Relaxed structures from a DFT study of N on O's site in a stack of amorphous HfO2 between Pt(111) electrodes

They can include metastable forms and reference structures, such as a clean host or a free molecule. Learned potentials proposed many of the starting structures, and made any amorphous part.

A periodic cell (Hf46NO91Pt75), relaxed in r2SCAN:
213
Lattice="10.0476 0 0 0.3865 10.0402 0 -0.5314 -0.224 28.2501" pbc="T T T"
Pt 8.953 7.331 0.024
Pt 6.997 9.334 0.019
Pt 4.531 1.165 0.109
Pt 5.347 3.766 0.102
Pt 3.536 5.824 0.121
Pt 6.212 6.391 0.077
Pt 9.64 4.088 2.145
Pt 8.838 1.432 2.224
Pt 5.766 8.081 2.234
Pt 3.389 -0.002 2.323
Pt 6.144 0.777 2.296
Pt 1.457 2.023 2.3
Pt 6.934 3.442 2.276
Pt 2.262 4.704 2.294
Pt 7.706 6.08 2.272
Pt 0.367 6.718 2.27
Pt 3.039 7.415 2.324
Pt 8.437 8.791 2.286
Pt 1.091 9.385 2.334
Pt 4.16 2.7 2.384
Pt 4.976 5.391 2.394
Pt 7.669 0.246 4.537
Pt 0.284 0.941 4.543
Pt 8.432 2.939 4.506
Pt 1.051 3.65 4.511
Pt 9.175 5.59 4.542
Pt 5.342 9.604 4.508
Pt 2.989 1.561 4.581
Pt 5.714 2.255 4.568
Pt 3.753 4.282 4.579
Pt 6.49 4.915 4.572
Pt 1.815 6.3 4.6
Pt 4.559 6.963 4.575
Pt 7.259 7.583 4.552
Pt 9.93 8.253 4.59
Pt 2.567 8.928 4.625
Pt 2.609 3.152 6.745
Pt 1.857 0.451 6.841
Pt 4.529 1.028 6.814
Pt 7.231 1.788 6.786
Pt 9.918 2.512 6.799
Pt 5.31 3.771 6.818
Pt 7.975 4.467 6.834
Pt 3.376 5.849 6.825
Pt 6.083 6.465 6.832
Pt 4.174 8.478 6.824
Pt 6.909 9.161 6.79
Pt 9.583 9.87 6.84
Pt 0.61 5.174 6.853
Pt 8.782 7.183 6.863
Pt 1.397 7.847 6.975
Pt 1.447 2.109 8.985
Pt 4.143 2.544 9.023
Pt 2.225 4.71 8.956
Pt 6.093 0.644 9.1
Pt 5.045 5.305 9.132
Pt 7.675 6.081 9.144
Pt 3.031 7.284 9.126
Pt 5.821 8.01 9.122
Pt 8.719 1.399 9.188
Pt 6.827 3.283 9.235
Pt 9.48 4.058 9.158
Pt 1.024 9.606 9.187
Pt 0.275 6.838 9.269
Pt 8.412 8.762 9.35
Pt 3.842 9.871 9.385
N 3.353 8.401 10.733
O 2.408 4.573 10.919
O 0.814 0.248 11.2
O 9.219 4.197 11.228
O 5.031 4.916 11.273
Hf 3.803 3.119 11.578
O 10.085 6.798 11.584
Hf 8.94 0.917 11.848
Hf 4.564 6.86 11.809
Hf 1.429 8.337 11.839
Hf 7.031 4.141 11.879
Hf 7.887 8.055 12.025
O 3.708 1.044 12.052
Hf 0.796 4.928 12.059
O 7.086 0.074 12.151
O 5.789 8.395 12.217
O 7.13 6.134 12.364
O 7.972 2.505 12.623
O 2.579 6.71 12.624
O 5.429 2.959 12.778
O 9.643 9.081 12.819
O 2.286 3.224 12.885
Hf 5.269 0.239 13.194
O 0.139 1.712 13.302
Hf 2.121 1.245 13.45
O 2.256 9.162 13.497
O -0.008 4.544 13.874
O 4.801 6.502 13.854
O 7.072 4.268 14.124
O 7.852 7.866 14.113
O 4.024 1.554 14.479
Hf 8.824 2.845 14.483
Hf 6.794 6.236 14.601
Hf 3.087 7.547 14.557
O 4.628 9.085 14.629
O 6.482 0.971 14.714
O 0.748 7.314 14.816
Hf 5.569 2.875 14.951
Hf 9.466 8.873 15.053
O 8.977 0.906 15.374
O 1.926 1.038 15.432
Hf 0.593 5.456 15.634
O 2.622 5.751 15.643
O 8.476 5.788 15.93
O -0.042 3.352 16.148
O 7.448 2.891 16.181
Hf 3.746 0.173 16.262
O 4.84 4.18 16.288
O 5.83 6.678 16.349
O 3.297 8.089 16.575
O 8.021 8.847 16.562
O 5.103 1.674 16.71
O 0.6 9.202 16.68
Hf 7.169 0.851 16.833
Hf 0.549 1.391 16.88
Hf 4.003 5.879 17.182
Hf 8.464 4.465 17.543
O 0.43 5.435 17.648
O 2.192 0.302 17.739
O 5.717 9.423 17.723
Hf 6.821 7.723 17.816
O 8.888 1.17 17.942
Hf 1.774 8.412 18.069
O 1.435 2.618 18.322
Hf 4.935 3.023 18.269
O 6.582 4.199 18.316
O 3.32 4.3 18.305
O 2.559 6.603 18.658
O 6.69 1.613 18.793
O 7.975 6.199 18.858
O 5.202 6.638 18.913
O 4.193 1.336 19.186
O 9.34 3.692 19.164
Hf 1.397 4.543 19.316
Hf 2.281 1.304 19.638
O 0.353 8.142 19.574
O 7.413 8.583 19.605
O 2.844 8.989 19.743
Hf 8.648 1.887 19.896
Hf 5.765 0.185 20.007
O 0.323 0.708 20.061
Hf 6.415 5.029 20.162
O 4.887 3.728 20.272
Hf 3.706 7.164 20.375
Hf 8.816 7.351 20.536
O 2.164 3.024 20.795
O 0.07 5.554 20.915
O 2.582 5.494 20.985
O 7.437 0.79 21.102
O 7.393 3.448 21.087
O 5.091 8.683 21.228
Hf 1.302 9.147 21.263
O 5.031 5.976 21.49
O 5.045 1.239 21.631
O 7.601 5.975 21.559
O 2.4 0.585 21.682
O 9.547 2.53 21.704
Hf 3.78 4.034 21.991
O 0.051 7.817 22.145
O 2.631 7.786 22.093
Hf 8.931 4.376 22.302
O 7.803 8.438 22.298
Hf 6.198 7.328 22.507
Hf 1.159 2 22.682
Hf 6.705 1.966 22.658
Hf 1.343 6.193 22.711
Hf 3.965 0.037 22.924
O 0.209 0.141 22.866
O 0.936 4.155 23.002
O 5.505 3.691 23.128
O 3.015 2.644 23.317
O 3.025 5.302 23.696
O 9.389 5.856 23.667
Hf 9.195 8.958 23.788
O 7.888 0.763 23.906
O 7.93 3.346 23.872
O 5.192 8.449 23.864
O 5.307 1.076 24.044
O 6.284 6.154 24.12
O 2.658 0.145 24.49
O 0.89 7.658 24.627
O 0.69 2.393 24.714
Hf 2.307 3.842 24.901
Hf 6.168 4.346 25.005
O 8.075 7.838 25.183
Hf 8.9 1.837 25.327
O -0.347 -0.029 25.505
O 4.273 3.35 25.621
Hf 9.373 6.253 25.596
Hf 5.831 7.669 25.615
Hf 1.957 9.053 25.657
O 0.968 5.026 25.941
Hf 5.05 1.407 25.956
O 6.828 2.305 26.028
O 7.972 4.828 26.023
O 3.762 8.116 26.172
O 6.2 9.562 26.29
O 5.431 5.817 26.358
Pt -0.425 2.295 28.015
Pt 7.883 4.478 28.096
Pt 0.484 4.982 28.068
Pt 1.404 0.284 28.169
Pt 6.979 1.855 28.199
Pt 2.173 2.899 28.201
Pt 1 7.684 28.161
Pt 3.688 8.262 28.22
Pt 9.201 9.728 28.244

A periodic cell (Hf46NO91Pt75), relaxed in r2SCAN:
213
Lattice="10.0476 0 0 0.3865 10.0402 0 -0.5314 -0.224 28.2501" pbc="T T T"
Pt 6.214 6.534 0.047
Pt 4.585 1.311 0.105
Pt 5.356 3.915 0.089
Pt 3.516 5.95 0.111
Pt 8.865 1.592 2.08
Pt 6.977 3.621 2.226
Pt 9.678 4.264 2.166
Pt 7.737 6.282 2.238
Pt 5.777 8.3 2.187
Pt 8.477 9.003 2.16
Pt 1.101 9.61 2.213
Pt 3.395 0.211 2.3
Pt 6.18 0.965 2.252
Pt 1.494 2.229 2.251
Pt 2.295 4.911 2.317
Pt 0.388 6.923 2.261
Pt 3.046 7.625 2.33
Pt 4.204 2.927 2.356
Pt 5.004 5.619 2.374
Pt 7.703 0.506 4.484
Pt 0.313 1.198 4.47
Pt 3.026 1.863 4.53
Pt 5.775 2.521 4.52
Pt 8.486 3.187 4.455
Pt 1.101 3.903 4.523
Pt 6.558 5.198 4.51
Pt 9.225 5.867 4.511
Pt 7.28 7.881 4.465
Pt 9.961 8.548 4.496
Pt 5.367 9.874 4.483
Pt 3.803 4.566 4.571
Pt 1.849 6.573 4.611
Pt 4.571 7.239 4.567
Pt 2.604 9.227 4.594
Pt 4.615 1.414 6.725
Pt 5.382 4.167 6.747
Pt 9.241 0.128 6.803
Pt 1.896 0.781 6.776
Pt 7.308 2.13 6.756
Pt 9.966 2.802 6.77
Pt 2.662 3.5 6.765
Pt 8.032 4.822 6.787
Pt 0.655 5.473 6.847
Pt 6.126 6.826 6.757
Pt 8.818 7.522 6.78
Pt 4.206 8.787 6.841
Pt 6.944 9.486 6.779
Pt 3.358 6.166 6.889
Pt 1.491 8.186 6.886
Pt 1.517 2.339 8.953
Pt 4.267 3.007 8.955
Pt 0.187 7.152 9.032
Pt 3.554 0.411 9.094
Pt 6.201 1.036 9.092
Pt 9.471 4.348 9.106
Pt 2.304 5.013 9.115
Pt 5.024 5.768 9.085
Pt 7.648 6.462 9.131
Pt 5.836 8.461 9.104
Pt 8.83 1.662 9.174
Pt 6.851 3.683 9.156
Pt 1.185 9.779 9.172
Pt 3.257 7.886 9.417
Pt 8.46 9.094 9.379
N 1.788 6.742 10.065
O 2.215 4.218 10.97
O 0.834 0.045 11.229
O 9.069 4.234 11.179
Hf 3.761 2.882 11.618
Hf 8.955 0.78 11.811
O 4.931 4.574 11.754
Hf 6.944 3.947 11.903
Hf 4.723 6.562 11.926
Hf 1.318 8.118 11.854
O 3.624 0.802 12.026
Hf 0.625 4.871 12.05
O 9.862 6.715 12.029
Hf 7.909 7.901 12.056
O 7.118 -0.066 12.175
O 5.755 8.283 12.151
O 6.963 6.01 12.366
O 8.05 2.401 12.582
O 2.735 6.688 12.576
O 5.501 2.417 12.73
O 9.643 9.005 12.875
O 2.388 3.022 13.023
Hf 5.287 0.164 13.142
O 0.139 1.554 13.315
Hf 2.102 1.056 13.474
O 2.21 8.988 13.481
O -0.034 4.365 13.87
O 4.83 6.386 13.98
O 6.981 4.088 14.101
O 7.835 7.711 14.122
O 4.012 1.386 14.518
Hf 8.813 2.675 14.486
Hf 6.797 6.073 14.645
Hf 3.1 7.456 14.553
O 4.615 8.971 14.631
O 6.518 0.847 14.749
O 0.736 7.163 14.838
Hf 5.543 2.695 14.956
Hf 9.461 8.725 15.058
O 8.989 0.772 15.419
O 1.918 0.833 15.463
Hf 0.614 5.296 15.623
O 2.629 5.629 15.643
O 8.48 5.612 15.913
O -0.026 3.204 16.144
O 7.468 2.774 16.215
Hf 3.742 0.037 16.269
O 4.842 4.046 16.3
O 5.865 6.537 16.404
O 3.309 7.972 16.599
O 8.007 8.724 16.574
O 5.114 1.541 16.728
O 0.585 9.041 16.695
Hf 7.19 0.737 16.852
Hf 0.541 1.26 16.889
Hf 4.001 5.767 17.17
Hf 8.467 4.351 17.554
O 0.431 5.311 17.636
O 2.161 0.177 17.784
Hf 6.824 7.62 17.849
O 5.717 9.318 17.794
O 8.918 1.005 18.01
Hf 1.762 8.296 18.09
O 1.427 2.492 18.335
Hf 4.942 2.929 18.26
O 6.583 4.117 18.326
O 3.302 4.192 18.293
O 2.557 6.497 18.672
O 6.697 1.535 18.798
O 7.987 6.112 18.872
O 5.194 6.542 18.94
O 4.177 1.255 19.188
O 9.355 3.591 19.188
Hf 1.405 4.432 19.308
O 0.358 8.086 19.626
O 7.411 8.486 19.642
Hf 2.274 1.201 19.659
O 2.822 8.897 19.793
Hf 8.637 1.804 19.923
Hf 5.756 0.094 19.99
O 0.318 0.667 20.246
Hf 6.39 4.974 20.157
O 4.864 3.667 20.262
Hf 3.696 7.073 20.385
Hf 8.819 7.288 20.574
O 2.116 2.934 20.801
O 0.05 5.496 20.942
O 2.56 5.4 20.982
O 7.426 0.69 21.101
O 7.374 3.394 21.075
O 5.085 8.63 21.238
Hf 1.328 9.062 21.344
O 5.01 5.906 21.509
O 5.051 1.204 21.598
O 7.576 5.915 21.569
O 2.415 0.505 21.74
O 9.424 2.421 21.816
Hf 3.77 3.949 22.001
O 2.628 7.673 22.123
O 0.04 7.775 22.199
Hf 8.893 4.33 22.332
O 7.796 8.373 22.357
Hf 6.179 7.259 22.526
Hf 6.745 1.927 22.63
Hf 1.105 1.924 22.686
Hf 1.321 6.094 22.684
Hf 4.024 0.024 22.905
O 0.875 4.069 23.009
O 0.414 -0.022 23.146
O 5.473 3.624 23.131
O 2.961 2.574 23.306
O 2.972 5.222 23.677
O 9.382 5.823 23.681
O 7.982 0.755 23.876
O 7.876 3.331 23.895
O 5.137 8.391 23.851
Hf 9.152 8.896 23.861
O 5.42 1.014 23.971
O 6.235 6.092 24.131
O 0.615 2.308 24.733
O 3 0.312 24.778
O 0.782 7.723 24.771
Hf 2.216 3.785 24.907
Hf 6.088 4.267 25.038
O 7.989 7.79 25.189
Hf 8.762 1.891 25.379
O 4.168 3.311 25.591
Hf 9.341 6.218 25.625
Hf 5.783 7.625 25.609
Hf 1.967 9.15 25.665
O 9.48 -0.038 25.777
Hf 4.732 1.283 25.798
O 0.937 5.02 25.918
O 6.652 2.261 25.98
O 7.927 4.765 26.031
O 3.646 8.079 26.146
O 6.092 9.554 26.233
O 5.364 5.784 26.361
Pt 8.886 -0.203 27.933
Pt 9.62 2.426 28.015
Pt 1.466 0.416 28.094
Pt 6.919 1.904 28.092
Pt 7.816 4.529 28.11
Pt 0.442 5.071 28.101
Pt 2.186 3.036 28.177
Pt 8.443 7.185 28.226
Pt 1.036 7.777 28.155
Pt 3.701 8.376 28.201
Pt 6.485 9.209 28.2

A periodic cell (Hf46O92Pt75), relaxed in r2SCAN:
213
Lattice="10.0476 0 0 0.3865 10.0402 0 -0.5314 -0.224 28.2501" pbc="T T T"
Pt 4.548 1.161 0.088
Pt 5.339 3.758 0.082
Pt 3.544 5.812 0.104
Pt 6.217 6.382 0.065
Pt 9.648 4.044 2.148
Pt 8.83 1.387 2.158
Pt 6.959 3.393 2.23
Pt 7.722 6.046 2.248
Pt 0.394 6.678 2.191
Pt 5.778 8.033 2.214
Pt 8.429 8.767 2.245
Pt 1.085 9.357 2.248
Pt 6.15 0.743 2.277
Pt 1.456 1.983 2.277
Pt 2.28 4.644 2.306
Pt 3.057 7.368 2.272
Pt 3.788 10.004 2.268
Pt 4.188 2.664 2.372
Pt 4.993 5.331 2.384
Pt 7.685 0.174 4.528
Pt 0.29 0.872 4.5
Pt 3.02 1.525 4.532
Pt 8.451 2.858 4.489
Pt 1.073 3.555 4.535
Pt 6.538 4.855 4.538
Pt 9.225 5.528 4.485
Pt 1.861 6.215 4.522
Pt 4.588 6.886 4.548
Pt 7.282 7.527 4.545
Pt 9.958 8.195 4.485
Pt 2.616 8.888 4.501
Pt 5.367 9.548 4.471
Pt 5.745 2.192 4.561
Pt 3.783 4.216 4.606
Pt 1.866 0.368 6.736
Pt 4.223 8.412 6.75
Pt 4.581 1 6.774
Pt 7.287 1.713 6.787
Pt 9.95 2.405 6.823
Pt 2.634 3.039 6.783
Pt 5.381 3.717 6.792
Pt 8.037 4.402 6.79
Pt 0.676 5.071 6.81
Pt 3.426 5.746 6.841
Pt 6.116 6.403 6.819
Pt 8.836 7.11 6.784
Pt 1.499 7.751 6.75
Pt 6.919 9.075 6.807
Pt 9.586 9.767 6.807
Pt 3.526 -0.035 9.033
Pt 1.457 1.89 9.034
Pt 4.219 2.558 9.029
Pt 2.228 4.564 8.994
Pt 3.107 7.162 9.041
Pt 0.957 9.323 8.98
Pt 6.17 0.554 9.088
Pt 9.506 3.92 9.143
Pt 5.077 5.205 9.11
Pt 7.689 5.978 9.094
Pt 0.285 6.647 9.063
Pt 8.773 1.251 9.24
Pt 6.885 3.193 9.237
Pt 5.773 7.927 9.188
Pt 8.401 8.611 9.368
O 2.665 8.762 10.266
O 2.432 4.672 10.967
O 9.13 4.184 11.206
O 5.058 4.81 11.309
O 0.964 0.507 11.629
Hf 3.769 3.107 11.582
O 0.235 6.777 11.714
Hf 9.003 1.001 11.917
Hf 7.01 4.12 11.889
Hf 4.791 6.76 11.867
Hf 1.422 8.473 11.916
O 3.673 1.055 12.033
Hf 0.717 4.855 12.031
Hf 7.837 8.155 12.027
O 7.087 0.138 12.151
O 5.742 8.484 12.199
O 7.011 6.193 12.316
O 2.894 7.082 12.487
O 7.947 2.532 12.674
O 5.415 2.861 12.783
O 9.612 9.127 12.805
O 2.234 3.251 12.87
Hf 5.25 0.344 13.17
Hf 2.01 1.261 13.393
O 0.07 1.855 13.465
O 2.154 9.184 13.678
O -0.056 4.596 13.894
O 4.858 6.447 13.901
O 7.016 4.298 14.12
O 7.867 7.871 14.1
O 3.976 1.584 14.478
Hf 8.758 2.916 14.553
Hf 3.151 7.589 14.55
O 4.64 9.124 14.611
O 6.46 1.021 14.739
Hf 6.824 6.259 14.654
O 0.728 7.308 14.816
Hf 5.524 2.89 14.968
Hf 9.478 8.892 15.064
O 8.929 0.926 15.433
O 1.889 1.092 15.444
Hf 0.609 5.478 15.638
O 2.644 5.794 15.632
O 8.47 5.792 15.952
Hf 3.671 0.247 16.205
O 7.407 2.924 16.236
O -0.075 3.387 16.195
O 4.83 4.206 16.317
O 5.837 6.713 16.375
O 3.316 8.147 16.578
O 8.024 8.844 16.555
O 5.058 1.689 16.719
O 0.601 9.204 16.685
Hf 7.15 0.858 16.85
Hf 0.521 1.418 16.89
Hf 4.007 5.912 17.194
Hf 8.471 4.498 17.576
O 0.442 5.474 17.661
O 2.163 0.335 17.756
Hf 6.845 7.748 17.844
O 5.8 9.479 17.799
O 8.887 1.135 17.994
Hf 1.784 8.441 18.077
O 1.427 2.642 18.335
Hf 4.943 3.056 18.273
O 3.314 4.333 18.318
O 6.577 4.258 18.328
O 2.58 6.642 18.666
O 6.689 1.68 18.8
O 7.999 6.229 18.879
O 5.215 6.675 18.932
O 4.189 1.374 19.191
O 9.353 3.719 19.193
Hf 1.405 4.573 19.324
Hf 2.286 1.336 19.643
O 0.374 8.19 19.599
O 7.439 8.597 19.636
O 2.858 9.023 19.762
Hf 8.649 1.916 19.909
Hf 5.777 0.204 19.972
O 0.339 0.768 20.172
Hf 6.414 5.068 20.174
O 4.883 3.768 20.277
Hf 3.724 7.194 20.389
Hf 8.839 7.386 20.563
O 2.145 3.053 20.805
O 0.08 5.588 20.935
O 2.59 5.527 20.993
O 7.452 0.791 21.083
O 7.392 3.484 21.083
O 5.119 8.717 21.243
Hf 1.343 9.172 21.296
O 5.04 6.007 21.509
O 5.069 1.275 21.601
O 7.614 6 21.57
O 2.442 0.612 21.712
O 9.482 2.532 21.775
Hf 3.786 4.057 22.001
O 2.664 7.812 22.121
O 0.077 7.859 22.166
Hf 8.932 4.417 22.32
O 7.828 8.453 22.335
Hf 6.222 7.336 22.538
Hf 6.758 1.993 22.627
Hf 1.147 2.029 22.661
Hf 1.359 6.22 22.729
Hf 4.034 0.069 22.886
O 0.375 0.11 23.009
O 0.928 4.179 23.006
O 5.498 3.695 23.134
O 3.004 2.661 23.306
O 3.023 5.314 23.702
O 9.405 5.898 23.676
Hf 9.222 8.964 23.828
O 7.974 0.796 23.859
O 7.917 3.378 23.885
O 5.177 8.446 23.865
O 5.427 1.06 23.968
O 6.294 6.144 24.137
O 0.669 2.398 24.707
O 0.918 7.71 24.653
O 3.003 0.32 24.762
Hf 2.275 3.849 24.897
Hf 6.145 4.296 25.026
O 8.084 7.852 25.192
Hf 8.851 1.874 25.336
O -0.376 -0.002 25.575
O 4.216 3.321 25.616
Hf 9.366 6.263 25.616
Hf 5.793 7.642 25.618
Hf 2.003 9.14 25.644
Hf 4.804 1.3 25.81
O 0.959 5.035 25.939
O 6.718 2.253 25.987
O 7.977 4.802 26.027
O 3.718 8.055 26.14
O 6.138 9.554 26.265
O 5.408 5.777 26.352
Pt 9.611 2.316 28.025
Pt 1.41 0.294 28.13
Pt 6.936 1.846 28.107
Pt 7.873 4.461 28.087
Pt 0.48 5.022 28.07
Pt 0.994 7.704 28.089
Pt 9.201 9.744 28.138
Pt 2.164 2.909 28.221
Pt 8.411 7.107 28.244
Pt 3.676 8.243 28.19
Pt 6.458 9.105 28.234
